Relaxed structures from a DFT study of SiMe3(NMe2) adsorbed on hydroxylated monoclinic HfO2(001), with 7.6 bridging OH per nm²

They can include metastable forms and reference structures, such as a clean host or a free molecule. Learned potentials proposed many of the starting structures, and made any amorphous part.

A slab (C5H31Hf32NO72Si), relaxed in r2SCAN+rVV10 with the first 36 atoms held:
142
Lattice="10.179 0 0 0 10.3684 0 0 0 32" pbc="T T F"
H 3.292 1.962 5
H 8.381 1.962 5.001
H 3.289 7.146 5
H 8.379 7.145 5
O 3.831 1.323 5.473
O 8.92 1.323 5.473
O 3.829 6.508 5.472
O 8.919 6.507 5.472
H 0.565 0.193 5.641
H 5.654 0.192 5.641
H 0.564 5.377 5.64
H 5.653 5.374 5.643
O 4.339 3.885 5.775
O 9.429 3.885 5.775
O 4.34 9.069 5.774
O 9.429 9.069 5.774
O 1.188 0.791 6.1
O 6.277 0.791 6.099
O 1.187 5.975 6.099
O 6.276 5.973 6.1
Hf 2.993 4.966 6.691
Hf 8.083 4.966 6.691
Hf 2.994 10.15 6.691
Hf 8.083 10.15 6.691
Hf 5.069 2.405 6.925
Hf 10.159 2.406 6.925
Hf 5.069 7.59 6.924
Hf 10.158 7.59 6.924
O 1.733 3.438 7.218
O 6.823 3.437 7.218
O 1.733 8.621 7.218
O 6.823 8.621 7.218
O 3.591 1.225 8.029
O 8.681 1.225 8.029
O 3.591 6.409 8.028
O 8.681 6.409 8.028
O 4.035 3.888 8.313
O 9.122 3.887 8.315
O 4.034 9.071 8.312
O 9.124 9.072 8.309
O 0.815 1.645 8.835
O 5.904 1.642 8.835
O 0.813 6.828 8.836
O 5.905 6.826 8.835
Hf 2.464 2.771 9.202
Hf 7.551 2.772 9.204
Hf 2.463 7.955 9.202
Hf 7.554 7.955 9.201
Hf 4.697 0.217 9.656
Hf 9.789 0.217 9.654
Hf 4.702 5.402 9.657
Hf 9.789 5.401 9.655
O 1.3 4.26 9.943
O 1.298 9.445 9.944
O 6.384 9.44 9.945
O 6.388 4.257 9.953
O 3.128 1.327 10.597
O 8.218 1.327 10.598
O 3.131 6.51 10.598
O 8.218 6.509 10.598
O 3.626 3.837 10.878
O 8.711 3.839 10.885
O 3.621 9.023 10.877
O 8.712 9.02 10.865
O 0.356 0.899 11.537
O 5.45 0.905 11.533
O 0.362 6.083 11.532
O 5.453 6.087 11.538
Hf 2.055 4.946 11.817
Hf 7.147 4.949 11.828
Hf 2.054 10.132 11.819
Hf 7.145 10.133 11.813
Hf 4.291 2.401 12.274
Hf 9.375 2.399 12.277
Hf 4.284 7.582 12.275
Hf 9.378 7.582 12.267
O 0.867 3.497 12.615
O 5.959 3.502 12.632
O 0.864 8.685 12.619
O 5.942 8.699 12.629
O 2.717 1.279 13.17
O 7.794 1.284 13.174
O 2.7 6.463 13.171
O 7.807 6.472 13.174
O 3.174 3.944 13.437
O 3.168 9.13 13.441
O 8.266 9.134 13.408
O 8.268 3.958 13.461
O 5.004 1.752 14.283
O 10.085 1.764 14.269
O 10.082 6.945 14.273
O 4.979 6.951 14.265
Hf 1.676 2.757 14.532
Hf 1.672 7.946 14.543
Hf 6.769 7.94 14.531
Hf 6.769 2.761 14.555
Hf 3.746 0.208 14.792
Hf 8.839 0.194 14.774
Hf 3.741 5.398 14.787
Hf 8.822 5.412 14.822
O 0.481 4.38 15.31
O 5.562 4.397 15.331
O 0.514 9.622 15.31
O 5.556 9.579 15.364
O 2.384 1.279 15.717
O 7.496 1.28 15.727
H 6.194 5.074 15.683
O 7.355 6.401 15.689
O 2.399 6.481 15.723
H 6.208 10.225 15.714
H 1.142 10.28 15.686
H 1.085 4.983 15.788
O 8.058 8.968 15.88
O 2.911 3.843 15.999
O 8.017 3.836 16.026
O 2.925 9.027 16.006
H 3.47 3.192 16.432
H 8.603 3.169 16.393
H 3.489 8.36 16.406
H 9.933 6.821 16.816
H 8.125 8.764 16.862
H 8.955 5.635 17.736
C 9.796 6.33 17.787
H 0.529 5.771 18.008
H 6.05 8.327 18.022
H 0.894 9.347 18.021
H 7.157 0.081 18.339
H 6.929 6.82 18.274
N 8.073 8.569 18.537
C 6.81 7.839 18.644
H 8.847 0.136 18.835
Si 9.523 7.693 19.033
C 0.791 8.861 18.994
C 7.912 9.958 18.962
H 1.71 8.291 19.158
H 6.434 7.811 19.676
H 0.74 9.632 19.766
H 7.598 10.042 20.012
C 9.297 6.962 20.741
H 8.473 6.245 20.764
H 0.021 6.434 21.058
H 9.089 7.735 21.484

A slab (C5H31Hf32NO72Si), relaxed in r2SCAN+rVV10 with the first 36 atoms held:
142
Lattice="10.179 0 0 0 10.3684 0 0 0 32" pbc="T T F"
H 3.292 1.962 5
H 8.381 1.962 5.001
H 3.289 7.146 5
H 8.379 7.145 5
O 3.831 1.323 5.473
O 8.92 1.323 5.473
O 3.829 6.508 5.472
O 8.919 6.507 5.472
H 0.565 0.193 5.641
H 5.654 0.192 5.641
H 0.564 5.377 5.64
H 5.653 5.374 5.643
O 4.339 3.885 5.775
O 9.429 3.885 5.775
O 4.34 9.069 5.774
O 9.429 9.069 5.774
O 1.188 0.791 6.1
O 6.277 0.791 6.099
O 1.187 5.975 6.099
O 6.276 5.973 6.1
Hf 2.993 4.966 6.691
Hf 8.083 4.966 6.691
Hf 2.994 10.15 6.691
Hf 8.083 10.15 6.691
Hf 5.069 2.405 6.925
Hf 10.159 2.406 6.925
Hf 5.069 7.59 6.924
Hf 10.158 7.59 6.924
O 1.733 3.438 7.218
O 6.823 3.437 7.218
O 1.733 8.621 7.218
O 6.823 8.621 7.218
O 3.591 1.225 8.029
O 8.681 1.225 8.029
O 3.591 6.409 8.028
O 8.681 6.409 8.028
O 4.033 3.887 8.313
O 9.125 3.888 8.309
O 4.034 9.072 8.313
O 9.123 9.071 8.313
O 0.815 1.644 8.836
O 5.904 1.642 8.835
O 0.815 6.828 8.835
O 5.903 6.828 8.835
Hf 2.463 2.772 9.204
Hf 7.553 2.772 9.2
Hf 2.463 7.955 9.203
Hf 7.551 7.955 9.204
Hf 4.699 0.218 9.657
Hf 9.79 0.216 9.655
Hf 4.697 5.402 9.656
Hf 9.789 5.402 9.654
O 1.299 4.261 9.946
O 6.385 4.259 9.944
O 1.298 9.441 9.948
O 6.386 9.441 9.95
O 3.129 1.326 10.599
O 8.219 1.325 10.594
O 3.127 6.512 10.599
O 8.218 6.51 10.598
O 3.621 3.839 10.879
O 8.712 3.837 10.863
O 3.624 9.022 10.88
O 8.711 9.021 10.882
O 0.362 0.9 11.532
O 5.451 0.903 11.536
O 0.358 6.086 11.539
O 5.448 6.09 11.536
Hf 2.056 4.95 11.821
Hf 7.145 4.951 11.812
Hf 2.056 10.132 11.821
Hf 7.144 10.132 11.822
Hf 4.285 2.399 12.277
Hf 9.379 2.402 12.262
Hf 4.289 7.586 12.278
Hf 9.375 7.583 12.28
O 0.866 3.5 12.617
O 5.947 3.51 12.623
O 0.86 8.692 12.629
O 5.953 8.689 12.632
O 2.705 1.281 13.174
O 7.809 1.286 13.161
O 2.712 6.468 13.175
O 7.794 6.468 13.176
O 3.17 3.949 13.443
O 8.267 3.954 13.404
O 3.172 9.133 13.443
O 8.262 9.136 13.449
O 4.987 1.764 14.27
O 10.084 1.762 14.272
O 5 6.942 14.286
O 10.082 6.953 14.278
Hf 1.671 2.762 14.542
Hf 6.78 2.755 14.526
Hf 1.674 7.947 14.545
Hf 6.768 7.946 14.557
Hf 3.744 0.218 14.795
Hf 8.832 0.219 14.794
Hf 3.743 5.395 14.795
Hf 8.834 5.38 14.782
O 0.509 4.434 15.303
O 5.56 4.397 15.341
O 0.483 9.585 15.342
O 5.569 9.587 15.337
O 7.405 1.229 15.682
O 2.382 1.289 15.723
H 6.204 5.026 15.729
H 1.131 5.079 15.707
O 2.384 6.469 15.722
O 7.494 6.473 15.73
H 6.202 10.254 15.697
H 1.108 10.206 15.774
O 8.042 3.797 15.894
O 2.92 3.841 16.008
O 2.922 9.028 16.002
O 8.025 9.03 16.017
H 3.475 3.181 16.434
H 3.475 8.38 16.444
H 8.602 8.364 16.4
H 8.305 3.381 16.776
H 10.002 1.417 17.449
H 5.612 2.728 17.39
H 0.476 3.65 17.885
H 8.429 0.808 18.003
H 6.084 1.184 18.109
C 9.241 1.495 18.238
H 7.005 5.374 18.16
C 5.85 2.226 18.331
N 8.749 2.869 18.308
H 9.506 4.824 18.533
C 9.848 3.791 18.609
H 4.955 2.25 18.961
H 9.723 1.179 19.174
Si 7.238 3.13 19.193
C 6.895 4.962 19.168
H 5.867 5.146 19.491
H 0.084 3.635 19.615
H 7.551 5.524 19.836
C 7.407 2.504 20.948
H 7.554 1.422 20.975
H 6.507 2.726 21.528
H 8.251 2.969 21.463

A slab (C5H31Hf32NO72Si), relaxed in r2SCAN+rVV10 with the first 36 atoms held:
142
Lattice="10.179 0 0 0 10.3684 0 0 0 32" pbc="T T F"
H 3.292 1.962 5
H 8.381 1.962 5.001
H 3.289 7.146 5
H 8.379 7.145 5
O 3.831 1.323 5.473
O 8.92 1.323 5.473
O 3.829 6.508 5.472
O 8.919 6.507 5.472
H 0.565 0.193 5.641
H 5.654 0.192 5.641
H 0.564 5.377 5.64
H 5.653 5.374 5.643
O 4.339 3.885 5.775
O 9.429 3.885 5.775
O 4.34 9.069 5.774
O 9.429 9.069 5.774
O 1.188 0.791 6.1
O 6.277 0.791 6.099
O 1.187 5.975 6.099
O 6.276 5.973 6.1
Hf 2.993 4.966 6.691
Hf 8.083 4.966 6.691
Hf 2.994 10.15 6.691
Hf 8.083 10.15 6.691
Hf 5.069 2.405 6.925
Hf 10.159 2.406 6.925
Hf 5.069 7.59 6.924
Hf 10.158 7.59 6.924
O 1.733 3.438 7.218
O 6.823 3.437 7.218
O 1.733 8.621 7.218
O 6.823 8.621 7.218
O 3.591 1.225 8.029
O 8.681 1.225 8.029
O 3.591 6.409 8.028
O 8.681 6.409 8.028
O 4.032 3.886 8.315
O 9.124 3.888 8.313
O 4.035 9.072 8.308
O 9.123 9.072 8.312
O 0.815 1.643 8.835
O 5.904 1.645 8.836
O 0.816 6.825 8.834
O 5.903 6.829 8.836
Hf 2.461 2.772 9.205
Hf 7.553 2.771 9.203
Hf 2.464 7.955 9.2
Hf 7.552 7.956 9.203
Hf 4.699 0.217 9.655
Hf 9.786 0.218 9.656
Hf 4.7 5.401 9.655
Hf 9.791 5.402 9.656
O 6.389 4.259 9.944
O 1.294 9.441 9.946
O 6.389 9.447 9.944
O 1.297 4.256 9.954
O 3.129 1.327 10.598
O 8.217 1.327 10.599
O 3.129 6.509 10.596
O 8.221 6.511 10.597
O 3.621 3.84 10.885
O 8.716 3.837 10.879
O 3.622 9.021 10.863
O 8.71 9.024 10.878
O 0.362 0.907 11.533
O 5.445 0.9 11.54
O 0.363 6.089 11.537
O 5.452 6.082 11.53
Hf 2.056 4.949 11.828
Hf 7.146 4.947 11.818
Hf 2.056 10.134 11.812
Hf 7.144 10.132 11.821
Hf 4.286 2.402 12.279
Hf 9.38 2.4 12.277
Hf 4.289 7.582 12.264
Hf 9.373 7.583 12.275
O 0.866 3.504 12.636
O 5.954 3.503 12.62
O 0.853 8.702 12.629
O 5.956 8.681 12.613
O 2.705 1.285 13.175
O 7.804 1.28 13.174
O 2.716 6.472 13.17
O 7.793 6.463 13.169
O 8.263 3.944 13.438
O 3.179 9.133 13.406
O 8.258 9.13 13.444
O 3.176 3.957 13.46
O 4.993 1.774 14.274
O 10.094 1.751 14.286
O 4.993 6.943 14.266
O 10.073 6.949 14.264
Hf 6.765 2.763 14.538
Hf 1.68 7.943 14.529
Hf 6.76 7.944 14.543
Hf 1.679 2.763 14.559
Hf 3.748 0.2 14.77
Hf 8.829 0.21 14.796
Hf 3.735 5.412 14.814
Hf 8.835 5.398 14.787
O 0.478 4.398 15.338
O 5.573 4.391 15.326
O 5.602 9.62 15.291
O 0.457 9.573 15.367
O 2.41 1.286 15.732
O 7.472 1.287 15.722
H 1.11 5.07 15.696
O 2.279 6.408 15.688
O 7.494 6.48 15.72
H 1.108 10.216 15.722
H 6.22 10.263 15.702
H 6.181 4.999 15.794
O 2.957 8.98 15.876
O 2.936 3.843 16.028
O 8.007 3.846 16
O 8.003 9.03 16.013
H 3.524 3.171 16.385
H 8.56 3.198 16.441
H 8.575 8.367 16.409
H 4.58 7.073 16.867
H 2.977 8.867 16.876
H 4.551 5.497 17.71
C 4.722 6.572 17.83
H 4.169 0.344 17.95
H 1.376 6.526 18.002
H 5.766 6.708 18.119
H 5.238 9.314 18.138
H 1.839 0.159 18.388
N 3.201 8.942 18.538
C 4.368 9.821 18.56
H 1.134 8.997 18.927
C 1.853 6.372 18.971
Si 3.48 7.272 19.043
C 2.009 9.642 19.011
H 2.026 5.297 19.072
H 4.615 10.167 19.573
H 1.171 6.676 19.768
H 2.101 9.974 20.055
C 4.176 7.21 20.779
H 5.128 7.742 20.851
H 4.357 6.176 21.084
H 3.488 7.65 21.505

A slab (C5H31Hf32NO72Si), relaxed in r2SCAN+rVV10 with the first 36 atoms held:
142
Lattice="10.179 0 0 0 10.3684 0 0 0 32" pbc="T T F"
H 3.292 1.962 5
H 8.381 1.962 5.001
H 3.289 7.146 5
H 8.379 7.145 5
O 3.831 1.323 5.473
O 8.92 1.323 5.473
O 3.829 6.508 5.472
O 8.919 6.507 5.472
H 0.565 0.193 5.641
H 5.654 0.192 5.641
H 0.564 5.377 5.64
H 5.653 5.374 5.643
O 4.339 3.885 5.775
O 9.429 3.885 5.775
O 4.34 9.069 5.774
O 9.429 9.069 5.774
O 1.188 0.791 6.1
O 6.277 0.791 6.099
O 1.187 5.975 6.099
O 6.276 5.973 6.1
Hf 2.993 4.966 6.691
Hf 8.083 4.966 6.691
Hf 2.994 10.15 6.691
Hf 8.083 10.15 6.691
Hf 5.069 2.405 6.925
Hf 10.159 2.406 6.925
Hf 5.069 7.59 6.924
Hf 10.158 7.59 6.924
O 1.733 3.438 7.218
O 6.823 3.437 7.218
O 1.733 8.621 7.218
O 6.823 8.621 7.218
O 3.591 1.225 8.029
O 8.681 1.225 8.029
O 3.591 6.409 8.028
O 8.681 6.409 8.028
O 4.033 3.887 8.313
O 9.124 3.888 8.313
O 4.035 9.072 8.309
O 9.123 9.072 8.312
O 0.815 1.642 8.835
O 5.903 1.646 8.836
O 0.816 6.826 8.834
O 5.903 6.829 8.837
Hf 2.462 2.771 9.204
Hf 7.553 2.771 9.203
Hf 2.463 7.955 9.2
Hf 7.553 7.956 9.204
Hf 4.7 0.217 9.655
Hf 9.787 0.218 9.656
Hf 4.7 5.4 9.655
Hf 9.789 5.403 9.656
O 6.389 4.258 9.946
O 1.294 9.44 9.947
O 6.392 9.45 9.942
O 1.297 4.257 9.951
O 3.13 1.327 10.597
O 8.217 1.327 10.599
O 3.129 6.51 10.596
O 8.22 6.511 10.597
O 3.622 3.838 10.881
O 8.714 3.838 10.879
O 3.623 9.021 10.865
O 8.714 9.023 10.879
O 0.361 0.906 11.534
O 5.447 0.898 11.542
O 0.364 6.091 11.534
O 5.45 6.08 11.533
Hf 2.055 4.949 11.822
Hf 7.147 4.949 11.819
Hf 2.056 10.134 11.815
Hf 7.146 10.132 11.82
Hf 4.287 2.402 12.277
Hf 9.377 2.401 12.276
Hf 4.288 7.583 12.263
Hf 9.382 7.586 12.278
O 0.86 3.51 12.632
O 5.952 3.508 12.627
O 0.859 8.7 12.635
O 5.964 8.671 12.603
O 2.708 1.284 13.172
O 7.8 1.282 13.174
O 2.715 6.471 13.17
O 7.803 6.465 13.171
O 8.262 3.947 13.441
O 3.171 3.952 13.445
O 3.18 9.136 13.412
O 8.263 9.131 13.444
O 4.989 1.781 14.281
O 10.088 1.757 14.281
O 4.999 6.942 14.266
O 10.087 6.946 14.275
Hf 6.763 2.766 14.544
Hf 1.695 7.944 14.546
Hf 6.763 7.942 14.535
Hf 1.678 2.764 14.553
Hf 3.744 0.205 14.777
Hf 8.833 0.211 14.794
Hf 3.743 5.403 14.793
Hf 8.841 5.399 14.79
O 0.484 4.4 15.344
O 5.576 4.408 15.342
O 5.608 9.623 15.258
O 0.465 9.576 15.357
O 2.389 1.289 15.721
O 7.474 1.285 15.72
H 1.115 5.053 15.728
O 2.336 6.424 15.706
O 7.487 6.473 15.719
H 1.111 10.209 15.738
H 6.22 10.278 15.661
H 6.202 5.029 15.77
O 2.958 8.999 15.905
O 2.942 3.843 16.011
O 8.014 3.844 16
O 8.002 9.029 16.013
H 3.522 3.185 16.403
H 8.566 3.195 16.441
H 8.581 8.369 16.404
H 3.255 8.682 16.813
H 4.978 6.844 17.272
H 4.417 1.007 17.36
H 5.858 8.324 17.662
H 5.944 0.272 17.901
C 5.128 7.609 18.044
H 2.757 6.489 18.127
C 4.976 0.648 18.232
H 1.741 0.126 18.331
N 3.856 8.266 18.339
H 5.166 1.53 18.852
H 5.554 7.104 18.921
C 2.886 7.294 18.855
H 1.916 7.77 18.998
Si 3.937 9.805 19.204
C 2.202 0.104 19.322
H 2.23 1.134 19.688
H 3.208 6.857 19.811
H 1.561 9.902 19.996
H 5.72 9.199 20.828
C 4.689 9.554 20.899
H 4.702 0.121 21.462
H 4.124 8.825 21.485

A slab (C5H31Hf32NO72Si), relaxed in r2SCAN+rVV10 with the first 36 atoms held:
142
Lattice="10.179 0 0 0 10.3684 0 0 0 32" pbc="T T F"
H 3.292 1.962 5
H 8.381 1.962 5.001
H 3.289 7.146 5
H 8.379 7.145 5
O 3.831 1.323 5.473
O 8.92 1.323 5.473
O 3.829 6.508 5.472
O 8.919 6.507 5.472
H 0.565 0.193 5.641
H 5.654 0.192 5.641
H 0.564 5.377 5.64
H 5.653 5.374 5.643
O 4.339 3.885 5.775
O 9.429 3.885 5.775
O 4.34 9.069 5.774
O 9.429 9.069 5.774
O 1.188 0.791 6.1
O 6.277 0.791 6.099
O 1.187 5.975 6.099
O 6.276 5.973 6.1
Hf 2.993 4.966 6.691
Hf 8.083 4.966 6.691
Hf 2.994 10.15 6.691
Hf 8.083 10.15 6.691
Hf 5.069 2.405 6.925
Hf 10.159 2.406 6.925
Hf 5.069 7.59 6.924
Hf 10.158 7.59 6.924
O 1.733 3.438 7.218
O 6.823 3.437 7.218
O 1.733 8.621 7.218
O 6.823 8.621 7.218
O 3.591 1.225 8.029
O 8.681 1.225 8.029
O 3.591 6.409 8.028
O 8.681 6.409 8.028
O 4.033 3.888 8.314
O 9.125 3.888 8.31
O 4.034 9.071 8.311
O 9.123 9.071 8.311
O 0.814 1.645 8.835
O 5.904 1.643 8.836
O 0.815 6.828 8.836
O 5.902 6.829 8.837
Hf 2.461 2.773 9.204
Hf 7.553 2.772 9.201
Hf 2.464 7.955 9.203
Hf 7.553 7.954 9.201
Hf 4.699 0.217 9.655
Hf 9.788 0.217 9.654
Hf 4.698 5.402 9.656
Hf 9.793 5.4 9.656
O 1.302 4.261 9.95
O 6.389 4.265 9.938
O 1.299 9.443 9.944
O 6.385 9.439 9.948
O 3.129 1.327 10.597
O 8.218 1.325 10.595
O 3.127 6.51 10.601
O 8.22 6.51 10.598
O 3.623 3.84 10.88
O 8.715 3.836 10.868
O 3.623 9.017 10.876
O 8.709 9.022 10.876
O 0.363 0.902 11.53
O 5.445 0.895 11.535
O 0.361 6.084 11.54
O 5.447 6.084 11.541
Hf 7.144 4.946 11.813
Hf 2.063 4.953 11.83
Hf 2.057 10.133 11.815
Hf 7.14 10.127 11.819
Hf 4.285 2.401 12.271
Hf 9.382 2.4 12.265
Hf 4.284 7.581 12.281
Hf 9.37 7.582 12.27
O 0.871 3.501 12.62
O 5.964 3.485 12.598
O 0.855 8.694 12.618
O 5.947 8.688 12.636
O 2.709 1.286 13.17
O 7.806 1.276 13.163
O 2.717 6.468 13.183
O 7.788 6.464 13.172
O 8.268 3.946 13.42
O 3.17 9.138 13.432
O 8.258 9.127 13.44
O 3.185 3.961 13.454
O 5.002 1.754 14.263
O 10.084 1.76 14.268
O 10.075 6.949 14.263
O 4.986 6.957 14.305
Hf 6.777 2.745 14.514
Hf 1.679 2.758 14.537
Hf 1.666 7.951 14.531
Hf 6.763 7.943 14.553
Hf 3.744 0.217 14.788
Hf 8.838 0.209 14.787
Hf 3.743 5.403 14.846
Hf 8.832 5.396 14.776
O 0.474 4.405 15.32
O 5.593 4.387 15.268
O 0.482 9.587 15.34
O 5.57 9.584 15.347
O 2.377 1.272 15.712
O 7.484 1.28 15.711
H 1.097 5.04 15.736
O 2.334 6.47 15.707
O 7.497 6.474 15.728
H 6.177 4.982 15.779
H 1.107 10.213 15.765
H 6.19 10.203 15.786
O 2.896 3.825 15.989
O 8.014 3.827 15.967
O 2.925 9.021 15.983
O 8.012 9.028 16.003
H 3.523 8.364 16.35
H 8.554 3.185 16.435
H 8.57 8.377 16.436
H 3.437 3.211 16.493
H 5.332 2.701 17.199
H 7.456 5.218 17.885
H 5.922 7.11 17.858
H 4.264 7.744 17.888
H 2.406 6.28 17.976
C 5.032 2.743 18.248
N 4.409 5.668 18.187
H 3.98 2.453 18.336
C 4.948 7.021 18.342
H 2.607 4.627 18.544
C 3.006 5.64 18.625
H 5.613 1.982 18.776
C 7.17 4.898 18.886
Si 5.373 4.424 18.999
H 7.798 4.045 19.158
H 5.05 7.329 19.396
H 7.393 5.708 19.585
H 2.894 5.979 19.665
C 4.907 4.329 20.814
H 3.896 3.945 20.967
H 5.596 3.661 21.338
H 4.969 5.306 21.299
